Relaxed crystal structures

LiAuF4 (C2/m), relaxed in HSE06:
{"group": "C2/m", "cell": {"a": 7.022, "b": 6.477, "c": 3.634, "beta": 101.76}, "sites": [["Li", "2a", 0, 0, 0], ["Au", "2d", 0, 0.5, 0.5], ["F", "4h", 0, 0.2031, 0.5], ["F", "4i", 0.2784, 0, 0.0919]]}

MgHgF4 (Cmmm), relaxed in HSE06:
{"group": "Cmmm", "cell": {"a": 7.121, "b": 7.151, "c": 3.273}, "sites": [["Mg", "2a", 0, 0, 0], ["Hg", "2c", 0.5, 0, 0.5], ["F", "4h", 0.1762, 0, 0.5], ["F", "4i", 0, 0.2752, 0]]}

HgBeF4 (Cmcm), relaxed in HSE06:
{"group": "Cmcm", "cell": {"a": 5.517, "b": 8.173, "c": 7.619}, "sites": [["Hg", "4a", 0, 0, 0], ["Be", "4c", 0, 0.357, 0.25], ["F", "8f", 0, 0.2544, 0.0796], ["F", "8g", 0.2332, 0.4643, 0.25]]}

HgZnF4 (Cmmm), relaxed in HSE06:
{"group": "Cmmm", "cell": {"a": 7.143, "b": 7.141, "c": 3.35}, "sites": [["Zn", "2a", 0, 0, 0], ["Hg", "2c", 0.5, 0, 0.5], ["F", "4h", 0.1791, 0, 0.5], ["F", "4i", 0, 0.279, 0]]}

CaHgF4 (Cmmm), relaxed in HSE06:
{"group": "Cmmm", "cell": {"a": 7.337, "b": 7.428, "c": 3.63}, "sites": [["Ca", "2a", 0, 0, 0], ["Hg", "2c", 0.5, 0, 0.5], ["F", "4h", 0.1891, 0, 0.5], ["F", "4i", 0, 0.3038, 0]]}

HgBF4 (C2/m), relaxed in HSE06:
{"group": "C2/m", "cell": {"a": 9.725, "b": 6.749, "c": 7.034, "beta": 117.87}, "sites": [["Hg", "4g", 0, 0.3111, 0], ["B", "4i", 0.2668, 0, 0.3031], ["F", "4i", 0.0954, 0, 0.2098], ["F", "4i", 0.3304, 0, 0.5208], ["F", "8j", 0.3016, 0.1697, 0.2223]]}

NaBiF4 (Pmn21), relaxed in HSE06:
{"group": "Pmn2_1", "cell": {"a": 3.729, "b": 6.346, "c": 7.095}, "sites": [["Bi", "2a", 0, -0.0317, 0.104], ["Na", "2a", 0, 0.5087, 0.426], ["F", "2a", 0, 0.6103, 0.1013], ["F", "2a", 0, 0.1468, 0.4087], ["F", "2a", 0, 0.152, 0.8137], ["F", "2a", 0, 0.7972, 0.61]]}

LiBiF4 (Pmmn), relaxed in HSE06:
{"group": "Pmmn", "origin": 2, "cell": {"a": 3.795, "b": 7.222, "c": 5.885}, "sites": [["Li", "2a", 0.25, 0.25, 0.072], ["Bi", "2b", 0.25, 0.75, 0.4896], ["F", "2a", 0.25, 0.25, 0.7591], ["F", "2b", 0.25, 0.75, 0.8687], ["F", "4e", 0.25, 0.0668, 0.3598]]}

NaBiF4 (Pmmn), relaxed in HSE06:
{"group": "Pmmn", "origin": 2, "cell": {"a": 3.896, "b": 7.088, "c": 6.648}, "sites": [["Na", "2a", 0.25, 0.25, 0.0367], ["Bi", "2b", 0.25, 0.75, 0.5093], ["F", "2a", 0.25, 0.25, 0.7104], ["F", "2b", 0.25, 0.75, 0.844], ["F", "4e", 0.25, 0.0574, 0.3669]]}

PbPdF4 (I4/mcm), relaxed in HSE06:
{"group": "I4/mcm", "cell": {"a": 5.937, "c": 10.847}, "sites": [["Pb", "4a", 0, 0, 0.25], ["Pd", "4d", 0, 0.5, 0], ["F", "16l", 0.1666, 0.6666, 0.1293]]}
